Relaxed surfaces of LaPtSn2 (Cmcm)

Miller indices refer to the conventional cell with roughly a = 4.6 Å, b = 18.5 Å, c = 4.6 Å. A slab's termination, or an adsorbate's site, needn't be the most stable one. Unless it was free, the lattice is the bulk crystal's, which may come from another functional.

A (131) slab (8 La, 8 Pt and 16 Sn atoms), relaxed in r2SCAN+rVV10 with the first 16 atoms held:
32
Lattice="6.5082 0 0 1.7735 10.6453 0 0 0 25.9505" pbc="T T F"
Pt 2.319 3.556 10.711
Sn 3.994 7.975 11.16
La 5.573 4.703 11.302
Sn 0.643 1.627 11.546
Sn 3.897 1.564 11.514
La 7.249 9.134 11.757
Sn 2.319 5.862 11.9
Pt 3.994 10.281 12.349
Pt 5.475 2.065 13.602
Sn 7.151 6.484 14.051
La 2.221 3.212 14.193
Sn 0.545 0.074 14.405
Sn 3.799 0.136 14.437
La 3.897 7.643 14.648
Sn 5.475 4.371 14.791
Pt 7.151 8.79 15.24
Sn 7.657 9.216 8.433
Sn 0.746 2.851 8.482
Sn 3.923 2.972 8.49
Pt 5.698 4.999 8.474
La 2.223 6.019 8.611
Sn 5.37 7.555 8.585
La 4.099 10.612 9.028
Pt 5.517 0.969 9.468
Pt 2.179 0.732 16.483
La 5.37 1.734 16.923
La 7.246 6.327 17.339
Sn 4.1 4.791 17.366
Sn 1.812 3.13 17.518
Pt 3.772 7.347 17.476
Sn 5.546 9.374 17.461
Sn 2.215 9.495 17.469

A (171) slab (10 La, 10 Pt and 20 Sn atoms), relaxed in r2SCAN+rVV10 with the first 10 atoms held:
40
Lattice="6.5082 0 0 1.9688 14.8027 0 0 0 25.9638" pbc="T T F"
La 2.416 4.097 11.907
La 7.444 10.5 11.978
Sn 5.67 4.93 12.91
Pt 2.319 0.771 12.994
Pt 4.19 11.324 12.97
Sn 5.866 13.426 12.955
Sn 2.611 13.471 13.009
Sn 7.346 7.164 13.054
La 5.573 1.595 13.986
La 4.092 7.998 14.057
La 5.569 0.596 8.148
Sn 4.055 3.507 8.525
Sn 0.673 3.602 8.583
Sn 6.279 9.566 8.777
Sn 7.484 12.152 8.753
Pt 2.303 1.414 8.871
Pt 2.461 5.449 9.405
La 5.475 6.418 9.947
La 4.259 12.976 10.002
Sn 2.048 7.812 10.39
Sn 0.699 1.148 10.93
Sn 3.952 1.18 10.934
Pt 5.616 3.266 10.887
Pt 7.517 13.798 10.881
Sn 4.326 9.555 10.979
Sn 2.182 2.54 14.985
Sn 2.557 10.915 15.03
Sn 5.809 10.947 15.034
Pt 7.4 8.828 15.077
Pt 7.468 13.099 15.083
Sn 4.46 4.283 15.574
La 1.033 5.677 16.017
La 4.218 13.921 15.962
Pt 4.047 6.646 16.559
Pt 4.205 10.681 17.093
Sn 6.737 2.529 17.187
Sn 7.501 14.746 17.211
Sn 5.836 8.493 17.38
Sn 2.453 8.587 17.439
La 7.447 11.499 17.816

A (132) slab (12 La, 12 Pt and 24 Sn atoms), relaxed in r2SCAN+rVV10 with the first 18 atoms held:
48
Lattice="10.1973 0 0 4.1537 9.9606 0 0 0 26.9902" pbc="T T F"
Sn 2.799 3.976 11.283
Sn 7.897 2.514 11.764
La 5.883 5.539 11.861
Sn 3.868 8.354 12.027
Pt 8.967 7.089 12.444
Pt 7.897 0.05 12.575
Sn 6.952 8.745 12.991
La 0.784 1.6 13.157
Sn 8.967 4.625 13.255
Sn 3.868 3.163 13.736
La 12.051 6.188 13.833
Sn 10.036 9.003 13.999
Pt 4.938 7.738 14.415
Pt 3.868 0.699 14.547
Sn 13.121 9.394 14.963
La 6.952 2.249 15.129
Sn 4.938 5.274 15.226
Sn 10.036 3.812 15.707
Sn 5.191 1.302 7.905
Sn 11.969 7.1 8.021
La 3.964 4.429 8.254
Pt 10.218 8.957 8.782
Sn 4.811 7.703 8.876
Sn 7.148 3.181 9.006
Pt 6.612 5.724 9.114
La 8.835 0.306 9.397
Sn 1.961 1.914 9.452
Sn 7.968 7.905 9.86
La 9.925 4.989 9.998
Pt 2.893 6.429 10.482
Pt 5.873 9.537 10.666
Sn 11.034 8.008 11.077
La 4.851 0.939 11.271
La 7.984 6.849 15.72
Sn 5.955 9.74 15.913
Pt 11.116 8.211 16.325
Pt 9.942 1.358 16.508
La 2.91 2.799 16.992
Sn 9.021 9.843 17.131
Sn 10.875 5.874 17.538
La 4 7.481 17.593
Pt 6.223 2.064 17.876
Sn 5.687 4.607 17.984
Sn 8.024 0.084 18.114
Pt 6.771 8.792 18.208
La 8.871 3.359 18.736
Sn 0.866 0.688 18.969
Sn 7.644 6.486 19.085

A (110) slab (6 La, 6 Pt and 12 Sn atoms), relaxed in r2SCAN+rVV10 with the first 8 atoms held:
24
Lattice="4.6705 0 0 0 9.729 0 0 0 27.8972" pbc="T T F"
La 1.168 8.768 12.228
Sn 3.503 6.15 12.855
Pt 1.168 4.855 13.165
Sn 1.168 2.332 13.769
Sn 3.503 0.835 14.128
Pt 3.503 8.042 14.732
Sn 1.168 6.746 15.042
La 3.503 4.128 15.669
Sn 3.503 5.054 8.18
La 1.168 7.585 8.189
Sn 1.168 1.233 8.664
Pt 1.168 3.838 8.864
Sn 3.503 9.657 9.936
Pt 3.503 7.02 10.254
Sn 1.168 5.683 10.678
La 3.503 3.094 11.091
La 1.168 0.073 16.806
Sn 3.503 7.213 17.219
Pt 1.168 5.876 17.643
Sn 1.168 3.239 17.961
Pt 3.503 9.059 19.033
Sn 3.503 1.935 19.233
La 3.503 5.311 19.709
Sn 1.168 7.842 19.717

A (241) slab (12 La, 12 Pt and 24 Sn atoms), relaxed in r2SCAN+rVV10 with the first 18 atoms held:
48
Lattice="10.3826 0 0 3.2127 10.3027 0 0 0 26.7283" pbc="T T F"
Pt 4.018 0.87 11.419
Pt 11.311 3.784 11.565
La 10.321 9.584 11.844
Sn 9.21 2.158 11.974
Sn 3.029 7.983 12.264
Sn 11.311 6.167 12.592
Sn 1.917 1.689 12.882
La 4.018 4.565 13.012
Pt 10.199 0.063 13.291
Pt 7.109 2.977 13.437
La 6.119 8.777 13.717
Sn 5.008 1.351 13.846
Sn 9.21 7.176 14.137
Sn 7.109 5.36 14.464
Sn 8.098 0.882 14.754
La 10.199 3.758 14.884
Pt 9.21 9.558 15.164
Pt 2.907 2.17 15.31
Sn 7.033 3.754 8.267
Sn 9.054 8.004 8.377
La 5.238 0.91 8.471
Pt 9.18 5.423 8.526
Sn 11.563 9.334 8.712
Sn 10.226 3.073 9.028
La 12.079 6.113 9.385
Pt 8.079 1.486 9.585
Sn 2.913 2.908 9.843
Pt 4.991 4.596 9.879
Sn 4.851 7.164 10.039
La 0.811 0.111 10.119
Sn 7.271 8.674 10.592
Sn 6.1 2.54 11.066
La 8.122 5.406 11.129
La 12.398 7.937 15.599
Sn 0.825 0.5 15.663
Sn 2.866 4.669 16.136
La 6.114 2.929 16.609
Sn 5.287 6.179 16.69
Pt 5.147 8.747 16.849
Sn 4.012 0.132 16.885
Pt 9.228 1.554 17.144
La 8.441 7.229 17.344
Sn 10.294 10.27 17.7
Sn 8.957 4.008 18.017
Pt 11.341 7.92 18.202
La 1.687 2.13 18.258
Sn 11.467 5.339 18.351
Sn 3.104 9.588 18.462

A (151) slab (10 La, 10 Pt and 20 Sn atoms), relaxed in r2SCAN+rVV10 with the first 14 atoms held:
40
Lattice="6.5082 0 0 -1.383 12.4756 0 0 0 27.3542" pbc="T T F"
Sn 0.838 8.289 11.903
Sn 5.67 6.062 12.134
La 4.092 9.278 12.754
Pt 2.319 1.974 12.91
Sn 2.514 12.326 13.229
Sn -0.74 12.38 13.275
Pt 0.838 10.256 13.594
La 5.573 2.953 13.751
Sn 3.994 6.169 14.37
Sn 2.319 3.942 14.601
La 0.74 7.158 15.22
Pt 4.092 12.33 15.376
Sn -0.838 10.206 15.696
Sn 2.416 10.26 15.742
Sn 4.034 3.963 8.018
Sn 0.659 4.081 8.045
La 5.622 1.055 8.182
Pt 2.446 6.039 8.556
Pt 2.265 1.963 8.737
La 5.489 7.031 8.975
Sn 2.141 8.519 9.271
Sn 4.429 10.262 9.411
Pt 5.585 4.123 10.382
La 0.937 11.48 10.373
Sn 0.683 2.052 10.837
Sn 3.937 2.063 10.799
Pt 4.154 12.352 11.076
La 2.372 5.152 11.223
Pt 4.002 8.153 16.045
La 2.256 0.811 16.073
Sn 5.382 1.986 16.978
Sn 1.183 3.73 17.347
La 4.226 5.241 17.579
Pt 0.613 6.198 17.923
Pt 0.834 10.375 17.85
Sn 2.427 8.178 18.351
Sn -0.924 8.356 18.377
La 3.973 11.372 18.484
Sn 3.467 2.338 19.148
Sn 0.505 12.473 19.394

A (041) slab (8 La, 8 Pt and 16 Sn atoms), relaxed in r2SCAN+rVV10 with the first 10 atoms held:
32
Lattice="4.5324 0 0 2.2662 13.2956 0 0 0 28.6754" pbc="T T F"
Sn 4.532 4.819 12.385
Sn 4.532 2.084 12.966
Sn 4.532 9.254 13.482
La 4.532 12.81 13.712
Pt 4.532 6.665 14.208
Pt 2.266 10.252 14.467
La 2.266 4.107 14.964
Sn 2.266 7.663 15.193
Sn 4.532 1.538 15.709
Sn 2.266 12.098 16.29
Sn 4.532 0.393 8.247
Pt 4.532 2.961 8.692
La 2.266 10.483 8.675
Sn 4.532 8.102 8.918
Sn 4.532 5.413 9.576
Sn 4.532 12.58 10.026
La 2.266 2.747 10.408
Pt 4.532 9.945 10.872
Pt 4.532 0.186 11.175
La 2.266 7.393 11.608
Sn 2.266 10.954 11.929
Sn 4.532 5.964 16.746
La 4.532 9.524 17.068
Pt 4.532 3.436 17.5
Pt 2.266 6.972 17.803
La 2.266 0.875 18.267
Sn 2.266 4.338 18.65
Sn 2.266 11.504 19.099
Sn 2.266 8.815 19.757
Pt 4.532 0.661 19.983
La 4.532 6.434 20
Sn 4.532 3.228 20.428

A (111) slab (8 La, 8 Pt and 16 Sn atoms), relaxed in r2SCAN+rVV10 with the first 10 atoms held:
32
Lattice="6.5082 0 0 -1.5782 9.6001 0 0 0 27.9993" pbc="T T F"
Sn 0.643 3.733 12.403
Sn 3.897 3.663 12.391
Sn 0.643 9.119 13.329
La 5.475 0.804 13.55
Pt 2.221 2.075 13.768
Pt 5.475 4.77 14.231
La 2.221 6.041 14.45
Sn -1.033 7.327 14.671
Sn 0.545 3.112 15.596
Sn 3.799 3.182 15.608
Sn -0.566 8.559 8.289
Pt 5.449 6.018 8.403
La 2.413 6.961 8.419
Sn 0.696 4.063 9.049
Sn 3.844 4.001 9.124
Sn 5.406 0.105 9.777
La 2.205 1.304 10.437
Pt 5.572 2.547 10.638
Pt 2.275 5.353 11.03
La -0.9 6.505 11.22
Sn 2.522 7.883 11.649
Sn 3.596 8.562 16.35
La 2.087 0.34 16.779
Pt 5.42 1.492 16.969
Pt 2.124 4.298 17.361
La 5.491 5.541 17.563
Sn 2.289 6.74 18.223
Sn 3.852 2.844 18.876
Sn 0.491 2.782 18.951
Pt 2.247 0.827 19.596
La 3.705 9.485 19.58
Sn 0.175 7.886 19.71

A (001) slab (6 La, 6 Pt and 12 Sn atoms), relaxed in r2SCAN+rVV10 with the first 8 atoms held:
24
Lattice="4.5324 0 0 2.2662 9.4614 0 0 0 27.3163" pbc="T T F"
Sn 2.266 0.769 12.491
Pt 2.266 3.364 12.491
Sn 4.532 4.766 12.491
La 2.266 7.388 12.491
La 4.532 2.074 14.826
Sn 2.266 4.695 14.826
Pt 4.532 6.098 14.826
Sn 4.532 8.692 14.826
Sn 2.264 0.619 7.623
Sn 4.533 4.684 7.66
Pt 2.267 3.208 8.073
La 2.268 7.271 8.071
La 4.533 2.043 10.068
Pt 4.534 6.114 10.142
Sn 4.535 8.734 10.116
Sn 2.268 4.719 10.194
Sn 4.531 4.742 17.123
Sn 2.263 0.728 17.2
Pt 2.265 3.348 17.174
La 2.266 7.418 17.249
La 4.531 2.191 19.245
Pt 4.532 6.253 19.243
Sn 2.266 4.778 19.656
Sn 4.535 8.843 19.693

A (140) slab (14 La, 14 Pt and 28 Sn atoms), relaxed in r2SCAN+rVV10 with the first 20 atoms held:
56
Lattice="4.6705 0 0 0 26.2061 0 0 0 26.8395" pbc="T T F"
La 1.168 4.774 11.582
Sn 1.168 1.313 11.759
Sn 3.503 14.365 11.808
La 3.503 10.904 11.985
Sn 3.503 7.284 12.316
Pt 3.503 16.945 12.474
Pt 1.168 13.403 12.729
Sn 1.168 23.065 12.888
La 1.168 19.445 13.218
Sn 3.503 2.83 13.444
Sn 1.168 15.984 13.395
La 3.503 25.575 13.622
Sn 3.503 21.954 13.952
Pt 3.503 5.41 14.11
Pt 1.168 1.868 14.366
Sn 1.168 11.53 14.524
La 1.168 7.909 14.854
Sn 1.168 4.449 15.032
Sn 3.503 17.501 15.081
La 3.503 14.04 15.258
Sn 1.168 5.64 8.172
Sn 1.168 24.674 8.236
Sn 3.503 11.191 8.375
La 1.168 1.696 8.567
Sn 3.503 4.116 8.846
Pt 1.168 22.084 8.765
La 3.503 7.874 8.972
Sn 1.168 19.458 9.111
Pt 3.503 13.769 9.3
Pt 1.168 10.199 9.448
Sn 1.168 12.807 9.948
Sn 3.503 25.813 9.96
La 1.168 16.239 10.086
La 3.503 22.372 10.324
Pt 3.503 2.248 10.786
Sn 3.503 18.993 10.834
Pt 1.168 24.96 11.088
Sn 1.168 8.51 11.388
Sn 3.503 10.303 15.451
Pt 3.503 20.06 15.751
Sn 1.168 26.027 16.005
Pt 1.168 16.566 16.053
La 1.168 22.648 16.516
La 3.503 2.574 16.753
Sn 3.503 6.006 16.892
Sn 1.168 19.206 16.88
Pt 3.503 8.614 17.391
Pt 1.168 5.044 17.54
Sn 3.503 25.561 17.729
La 1.168 10.94 17.867
Sn 1.168 14.697 17.994
Pt 3.503 22.936 18.074
La 3.503 17.117 18.273
Sn 1.168 7.622 18.464
Sn 3.503 20.345 18.604
Sn 3.503 13.174 18.667
